Relaxed surfaces of Al2BeSiAs4 (I-4)

Miller indices refer to the conventional cell with roughly a = 5.5 Å, c = 11.1 Å. A slab's termination, or an adsorbate's site, needn't be the most stable one. Unless it was free, the lattice is the bulk crystal's, which may come from another functional.

A (100) slab (8 Al, 16 As, 4 Be and 4 Si atoms), relaxed in r2SCAN:
32
Lattice="5.5171 0 0 0 10.9564 0 0 0 25.1943" pbc="T T F"
As 1.036 8.866 6.9
As 4.887 6.978 7.061
Al 2.901 8.001 8.376
Si 0.395 5.345 8.625
Al 0.375 10.396 8.652
Be 2.042 3.632 8.863
As 1.414 1.49 9.634
As 4.059 4.174 9.665
As 4.068 9.548 9.946
As 1.409 6.927 10.038
Si 2.721 0.11 11.158
Al 5.401 2.773 11.159
Be 0.064 8.283 11.21
Al 2.847 5.525 11.334
As 1.377 9.593 12.48
As 3.93 1.495 12.599
As 4.345 6.973 12.595
As 1.382 4.115 12.715
Al 5.429 0.047 13.86
Be 2.695 2.805 13.985
Si 0.037 5.588 14.036
Al 2.875 8.251 14.036
As 1.35 1.448 15.157
As 4.208 4.07 15.249
As 4.217 9.653 15.529
As 1.344 6.968 15.56
Be 0.716 9.111 16.331
Al 2.384 4.918 16.542
Si 2.363 10.823 16.57
Al 5.375 2.523 16.818
As 3.388 1.499 18.134
As 1.722 3.388 18.295

A (100) slab with CO added as an adsorbate (16 Al, 32 As, 8 Be, 1 C, 1 O and 8 Si atoms), relaxed in r2SCAN with the first 34 atoms held:
66
Lattice="-11.0343 0 0 -5.5171 -10.9564 0 0 0 25.1943" pbc="T T F"
As -9.998 -2.09 5.65
As -4.481 -2.09 5.65
As -11.664 -3.979 5.811
As -6.147 -3.979 5.811
Al -8.133 -2.955 7.126
Al -2.616 -2.955 7.126
Si -10.639 -5.612 7.375
Si -5.122 -5.612 7.375
Al -10.659 -0.56 7.402
Al -5.142 -0.56 7.402
Be -14.509 -7.324 7.613
Be -8.992 -7.324 7.613
As -15.137 -9.467 8.384
As -9.62 -9.467 8.384
As -12.493 -6.782 8.415
As -6.976 -6.782 8.415
As -6.966 -1.408 8.696
As -1.449 -1.408 8.696
As -9.626 -4.03 8.788
As -4.108 -4.03 8.788
Si -13.83 -10.846 9.908
Si -8.313 -10.846 9.908
Al -11.15 -8.183 9.909
Al -5.633 -8.183 9.909
Be -10.97 -2.673 9.96
Be -5.453 -2.673 9.96
Al -13.705 -5.431 10.084
Al -8.187 -5.431 10.084
As -9.658 -1.363 11.23
As -4.141 -1.363 11.23
As -12.621 -9.462 11.349
As -7.104 -9.462 11.349
As -12.206 -3.984 11.345
As -6.689 -3.984 11.345
As -4.122 -6.874 11.437
As -9.643 -6.849 11.468
Al -11.105 -10.919 12.638
Al -5.598 -10.901 12.621
Be -13.849 -8.165 12.737
Si -5.48 -5.419 12.729
Be -8.348 -8.17 12.752
Si -10.996 -5.375 12.779
Al -8.199 -2.717 12.751
Al -2.653 -2.686 12.797
As -15.194 -9.501 13.931
As -9.663 -9.529 13.973
As -12.323 -6.902 13.986
As -6.823 -6.881 13.984
As -4.182 -4.08 14.237
As -6.884 -1.317 14.221
As -9.71 -3.971 14.293
As -1.297 -1.276 14.317
Be -5.098 -2.231 15.13
Be -10.312 -1.827 15.106
Al -8.614 -5.963 15.282
Al -3.082 -6.039 15.305
Si -8.662 -0.127 15.351
Si -8.363 -10.783 15.469
Al -11.13 -8.393 15.598
Al -5.557 -8.304 15.591
C -4.064 -1.253 16.21
As -13.1 -9.445 16.901
As -7.465 -9.182 16.993
As -14.724 -7.528 17.09
As -9.283 -7.427 17.066
O -4.145 -1.409 17.409

A (100) slab with CO added as an adsorbate (16 Al, 32 As, 8 Be, 1 C, 1 O and 8 Si atoms), relaxed in r2SCAN with the first 34 atoms held:
66
Lattice="-11.0343 0 0 -5.5171 -10.9564 0 0 0 25.1943" pbc="T T F"
As -9.998 -2.09 5.65
As -4.481 -2.09 5.65
As -11.664 -3.979 5.811
As -6.147 -3.979 5.811
Al -8.133 -2.955 7.126
Al -2.616 -2.955 7.126
Si -10.639 -5.612 7.375
Si -5.122 -5.612 7.375
Al -10.659 -0.56 7.402
Al -5.142 -0.56 7.402
Be -14.509 -7.324 7.613
Be -8.992 -7.324 7.613
As -15.137 -9.467 8.384
As -9.62 -9.467 8.384
As -12.493 -6.782 8.415
As -6.976 -6.782 8.415
As -6.966 -1.408 8.696
As -1.449 -1.408 8.696
As -9.626 -4.03 8.788
As -4.108 -4.03 8.788
Si -13.83 -10.846 9.908
Si -8.313 -10.846 9.908
Al -11.15 -8.183 9.909
Al -5.633 -8.183 9.909
Be -10.97 -2.673 9.96
Be -5.453 -2.673 9.96
Al -13.705 -5.431 10.084
Al -8.187 -5.431 10.084
As -9.658 -1.363 11.23
As -4.141 -1.363 11.23
As -12.621 -9.462 11.349
As -7.104 -9.462 11.349
As -12.206 -3.984 11.345
As -6.689 -3.984 11.345
As -9.65 -6.843 11.466
As -4.134 -6.844 11.467
Al -11.118 -10.907 12.603
Al -5.611 -10.914 12.611
Be -13.859 -8.159 12.737
Be -8.336 -8.152 12.737
Si -10.998 -5.37 12.785
Si -5.481 -5.371 12.787
Al -8.158 -2.705 12.788
Al -2.65 -2.706 12.783
As -15.204 -9.519 13.911
As -9.689 -9.508 13.904
As -12.345 -6.891 13.997
As -6.826 -6.888 14.003
As -9.692 -3.99 14.309
As -4.158 -4.002 14.296
As -6.809 -1.283 14.255
As -1.312 -1.31 14.283
Be -10.325 -1.85 15.087
Al -3.14 -6.053 15.289
Al -8.653 -6.04 15.291
Be -4.891 -1.949 15.29
Si -8.669 -0.152 15.318
Si -3.147 -0.117 15.317
Al -11.175 -8.433 15.566
Al -5.654 -8.435 15.573
As -13.151 -9.474 16.88
As -7.637 -9.453 16.883
As -14.818 -7.582 17.05
As -9.311 -7.567 17.046
C -5.059 -2.151 16.982
O -5.091 -2.194 18.115

A (100) slab with CO added as an adsorbate (16 Al, 32 As, 8 Be, 1 C, 1 O and 8 Si atoms), relaxed in r2SCAN with the first 34 atoms held:
66
Lattice="-11.0343 0 0 -5.5171 -10.9564 0 0 0 25.1943" pbc="T T F"
As -9.998 -2.09 5.65
As -4.481 -2.09 5.65
As -11.664 -3.979 5.811
As -6.147 -3.979 5.811
Al -8.133 -2.955 7.126
Al -2.616 -2.955 7.126
Si -10.639 -5.612 7.375
Si -5.122 -5.612 7.375
Al -10.659 -0.56 7.402
Al -5.142 -0.56 7.402
Be -14.509 -7.324 7.613
Be -8.992 -7.324 7.613
As -15.137 -9.467 8.384
As -9.62 -9.467 8.384
As -12.493 -6.782 8.415
As -6.976 -6.782 8.415
As -6.966 -1.408 8.696
As -1.449 -1.408 8.696
As -9.626 -4.03 8.788
As -4.108 -4.03 8.788
Si -13.83 -10.846 9.908
Si -8.313 -10.846 9.908
Al -11.15 -8.183 9.909
Al -5.633 -8.183 9.909
Be -10.97 -2.673 9.96
Be -5.453 -2.673 9.96
Al -13.705 -5.431 10.084
Al -8.187 -5.431 10.084
As -9.658 -1.363 11.23
As -4.141 -1.363 11.23
As -12.621 -9.462 11.349
As -7.104 -9.462 11.349
As -12.206 -3.984 11.345
As -6.689 -3.984 11.345
As -4.141 -6.827 11.44
As -9.635 -6.864 11.473
Al -11.105 -10.901 12.611
Al -5.588 -10.91 12.635
Be -13.854 -8.117 12.701
Be -8.29 -8.147 12.778
Si -10.998 -5.39 12.763
Si -5.532 -5.423 12.796
Al -8.192 -2.71 12.775
Al -2.702 -2.744 12.75
As -9.662 -9.518 13.93
As -15.176 -9.436 13.914
As -12.355 -6.872 13.99
As -6.673 -7.041 14.068
As -1.386 -1.334 14.204
As -9.675 -4.061 14.292
As -4.205 -4.026 14.294
As -6.791 -1.337 14.28
Be -4.781 -1.887 15.102
Al -8.499 -6.079 15.239
Be -10.612 -2.171 15.179
Si -13.791 -10.758 15.299
Al -3.183 -6.082 15.286
Si -3.172 -0.165 15.357
Al -11.066 -8.306 15.558
C -9.852 -0.715 15.903
Al -5.443 -9 16.009
O -16.14 -10.848 16.514
As -7.75 -9.471 16.992
As -12.915 -9.296 16.954
As -9.254 -7.476 17.048
As -14.717 -7.566 17.143

A (100) slab with CO added as an adsorbate (16 Al, 32 As, 8 Be, 1 C, 1 O and 8 Si atoms), relaxed in r2SCAN with the first 34 atoms held:
66
Lattice="-11.0343 0 0 -5.5171 -10.9564 0 0 0 25.1943" pbc="T T F"
As -9.998 -2.09 5.65
As -4.481 -2.09 5.65
As -11.664 -3.979 5.811
As -6.147 -3.979 5.811
Al -8.133 -2.955 7.126
Al -2.616 -2.955 7.126
Si -10.639 -5.612 7.375
Si -5.122 -5.612 7.375
Al -10.659 -0.56 7.402
Al -5.142 -0.56 7.402
Be -14.509 -7.324 7.613
Be -8.992 -7.324 7.613
As -15.137 -9.467 8.384
As -9.62 -9.467 8.384
As -12.493 -6.782 8.415
As -6.976 -6.782 8.415
As -6.966 -1.408 8.696
As -1.449 -1.408 8.696
As -9.626 -4.03 8.788
As -4.108 -4.03 8.788
Si -13.83 -10.846 9.908
Si -8.313 -10.846 9.908
Al -11.15 -8.183 9.909
Al -5.633 -8.183 9.909
Be -10.97 -2.673 9.96
Be -5.453 -2.673 9.96
Al -13.705 -5.431 10.084
Al -8.187 -5.431 10.084
As -9.658 -1.363 11.23
As -4.141 -1.363 11.23
As -12.621 -9.462 11.349
As -7.104 -9.462 11.349
As -12.206 -3.984 11.345
As -6.689 -3.984 11.345
As -9.651 -6.844 11.465
As -4.135 -6.842 11.463
Al -11.123 -10.909 12.608
Al -5.603 -10.907 12.614
Be -8.336 -8.15 12.736
Be -13.86 -8.149 12.735
Si -11.001 -5.377 12.789
Si -5.478 -5.368 12.784
Al -8.16 -2.704 12.782
Al -2.643 -2.702 12.782
As -15.201 -9.502 13.913
As -9.684 -9.508 13.906
As -12.365 -6.887 14.002
As -6.823 -6.885 14.001
As -9.692 -3.989 14.307
As -4.187 -3.979 14.292
As -6.82 -1.302 14.276
As -1.301 -1.306 14.283
Be -10.312 -1.838 15.076
Be -4.802 -1.844 15.068
Al -8.649 -6.038 15.286
Si -8.668 -0.131 15.32
Si -3.152 -0.131 15.325
Al -3.026 -5.896 15.409
Al -11.178 -8.432 15.563
Al -5.647 -8.42 15.576
C -12.86 -4.813 16.712
As -13.155 -9.461 16.886
As -7.64 -9.451 16.886
As -9.312 -7.563 17.043
As -14.817 -7.57 17.06
O -12.192 -4.364 17.504

A (100) slab (16 Al, 32 As, 8 Be and 8 Si atoms), relaxed in HSE06+D4 with the first 34 atoms held:
64
Lattice="-11.0343 0 0 -5.5171 -10.9564 0 0 0 25.1943" pbc="T T F"
As -9.998 -2.09 5.65
As -4.481 -2.09 5.65
As -11.664 -3.979 5.811
As -6.147 -3.979 5.811
Al -8.133 -2.955 7.126
Al -2.616 -2.955 7.126
Si -10.639 -5.612 7.375
Si -5.122 -5.612 7.375
Al -10.659 -0.56 7.402
Al -5.142 -0.56 7.402
Be -14.509 -7.324 7.613
Be -8.992 -7.324 7.613
As -15.137 -9.467 8.384
As -9.62 -9.467 8.384
As -12.493 -6.782 8.415
As -6.976 -6.782 8.415
As -6.966 -1.408 8.696
As -1.449 -1.408 8.696
As -9.626 -4.03 8.788
As -4.108 -4.03 8.788
Si -13.83 -10.846 9.908
Si -8.313 -10.846 9.908
Al -11.15 -8.183 9.909
Al -5.633 -8.183 9.909
Be -10.97 -2.673 9.96
Be -5.453 -2.673 9.96
Al -13.705 -5.431 10.084
Al -8.187 -5.431 10.084
As -9.658 -1.363 11.23
As -4.141 -1.363 11.23
As -12.621 -9.462 11.349
As -7.104 -9.462 11.349
As -12.206 -3.984 11.345
As -6.689 -3.984 11.345
As -9.649 -6.843 11.447
As -4.132 -6.843 11.447
Al -11.12 -10.908 12.582
Al -5.603 -10.908 12.582
Be -13.846 -8.141 12.703
Be -8.329 -8.141 12.703
Si -10.989 -5.369 12.758
Si -5.472 -5.369 12.758
Al -8.162 -2.704 12.765
Al -2.645 -2.704 12.765
As -15.192 -9.497 13.847
As -9.675 -9.497 13.847
As -12.337 -6.892 13.945
As -6.82 -6.892 13.945
As -6.816 -1.298 14.237
As -1.298 -1.298 14.237
As -9.692 -3.995 14.268
As -4.175 -3.995 14.268
Be -10.315 -1.836 15.02
Be -4.798 -1.836 15.02
Al -8.656 -6.056 15.224
Al -3.139 -6.056 15.224
Si -8.673 -0.128 15.251
Si -3.155 -0.128 15.251
Al -11.182 -8.446 15.503
Al -5.664 -8.446 15.503
As -13.168 -9.46 16.812
As -7.651 -9.46 16.812
As -14.833 -7.584 16.975
As -9.315 -7.584 16.975

A (100) slab with CO added as an adsorbate (16 Al, 32 As, 8 Be, 1 C, 1 O and 8 Si atoms), relaxed in HSE06+D4 with the first 34 atoms held:
66
Lattice="-11.0343 0 0 -5.5171 -10.9564 0 0 0 25.1943" pbc="T T F"
As -9.998 -2.09 5.65
As -4.481 -2.09 5.65
As -11.664 -3.979 5.811
As -6.147 -3.979 5.811
Al -8.133 -2.955 7.126
Al -2.616 -2.955 7.126
Si -10.639 -5.612 7.375
Si -5.122 -5.612 7.375
Al -10.659 -0.56 7.402
Al -5.142 -0.56 7.402
Be -14.509 -7.324 7.613
Be -8.992 -7.324 7.613
As -15.137 -9.467 8.384
As -9.62 -9.467 8.384
As -12.493 -6.782 8.415
As -6.976 -6.782 8.415
As -6.966 -1.408 8.696
As -1.449 -1.408 8.696
As -9.626 -4.03 8.788
As -4.108 -4.03 8.788
Si -13.83 -10.846 9.908
Si -8.313 -10.846 9.908
Al -11.15 -8.183 9.909
Al -5.633 -8.183 9.909
Be -10.97 -2.673 9.96
Be -5.453 -2.673 9.96
Al -13.705 -5.431 10.084
Al -8.187 -5.431 10.084
As -9.658 -1.363 11.23
As -4.141 -1.363 11.23
As -12.621 -9.462 11.349
As -7.104 -9.462 11.349
As -12.206 -3.984 11.345
As -6.689 -3.984 11.345
As -9.648 -6.844 11.443
As -4.13 -6.849 11.441
Al -11.116 -10.907 12.573
Al -5.611 -10.916 12.579
Be -13.851 -8.15 12.7
Be -8.329 -8.141 12.699
Si -10.99 -5.373 12.749
Si -5.475 -5.382 12.743
Al -8.168 -2.706 12.755
Al -2.652 -2.702 12.76
As -15.194 -9.512 13.843
As -9.677 -9.498 13.837
As -12.337 -6.898 13.933
As -6.816 -6.896 13.939
As -4.159 -4.023 14.241
As -6.817 -1.283 14.198
As -1.303 -1.308 14.238
As -9.695 -3.996 14.259
Be -10.32 -1.85 15.02
Al -8.661 -6.059 15.201
Al -3.147 -6.084 15.207
Be -4.957 -2.046 15.197
Si -8.673 -0.149 15.24
Si -3.13 -0.094 15.247
Al -11.18 -8.45 15.485
Al -5.653 -8.446 15.495
As -13.156 -9.479 16.786
As -7.634 -9.432 16.8
C -5.001 -2.053 16.907
As -14.818 -7.605 16.967
As -9.319 -7.576 16.955
O -4.977 -1.971 18.031

A (100) slab with CO added as an adsorbate (16 Al, 32 As, 8 Be, 1 C, 1 O and 8 Si atoms), relaxed in HSE06+D4 with the first 34 atoms held:
66
Lattice="-11.0343 0 0 -5.5171 -10.9564 0 0 0 25.1943" pbc="T T F"
As -9.998 -2.09 5.65
As -4.481 -2.09 5.65
As -11.664 -3.979 5.811
As -6.147 -3.979 5.811
Al -8.133 -2.955 7.126
Al -2.616 -2.955 7.126
Si -10.639 -5.612 7.375
Si -5.122 -5.612 7.375
Al -10.659 -0.56 7.402
Al -5.142 -0.56 7.402
Be -14.509 -7.324 7.613
Be -8.992 -7.324 7.613
As -15.137 -9.467 8.384
As -9.62 -9.467 8.384
As -12.493 -6.782 8.415
As -6.976 -6.782 8.415
As -6.966 -1.408 8.696
As -1.449 -1.408 8.696
As -9.626 -4.03 8.788
As -4.108 -4.03 8.788
Si -13.83 -10.846 9.908
Si -8.313 -10.846 9.908
Al -11.15 -8.183 9.909
Al -5.633 -8.183 9.909
Be -10.97 -2.673 9.96
Be -5.453 -2.673 9.96
Al -13.705 -5.431 10.084
Al -8.187 -5.431 10.084
As -9.658 -1.363 11.23
As -4.141 -1.363 11.23
As -12.621 -9.462 11.349
As -7.104 -9.462 11.349
As -12.206 -3.984 11.345
As -6.689 -3.984 11.345
As -9.64 -6.851 11.446
As -4.118 -6.876 11.415
Al -11.11 -10.923 12.604
Al -5.6 -10.903 12.587
Be -13.843 -8.155 12.702
Be -8.342 -8.163 12.715
Si -10.988 -5.377 12.745
Si -5.473 -5.423 12.692
Al -8.204 -2.722 12.726
Al -2.657 -2.69 12.773
As -15.187 -9.498 13.862
As -9.656 -9.525 13.901
As -12.314 -6.912 13.924
As -6.815 -6.892 13.918
As -4.186 -4.09 14.189
As -9.715 -3.978 14.247
As -6.883 -1.32 14.173
As -1.294 -1.278 14.268
Be -10.313 -1.83 15.046
Be -5.087 -2.223 15.062
Al -3.092 -6.066 15.218
Al -8.619 -5.985 15.196
Si -8.666 -0.13 15.268
Si -8.36 -10.779 15.383
Al -11.134 -8.415 15.52
Al -5.56 -8.32 15.51
C -4.046 -1.233 16.114
As -13.106 -9.459 16.807
As -7.469 -9.185 16.901
As -14.725 -7.555 16.999
As -9.287 -7.451 16.973
O -4.119 -1.393 17.311
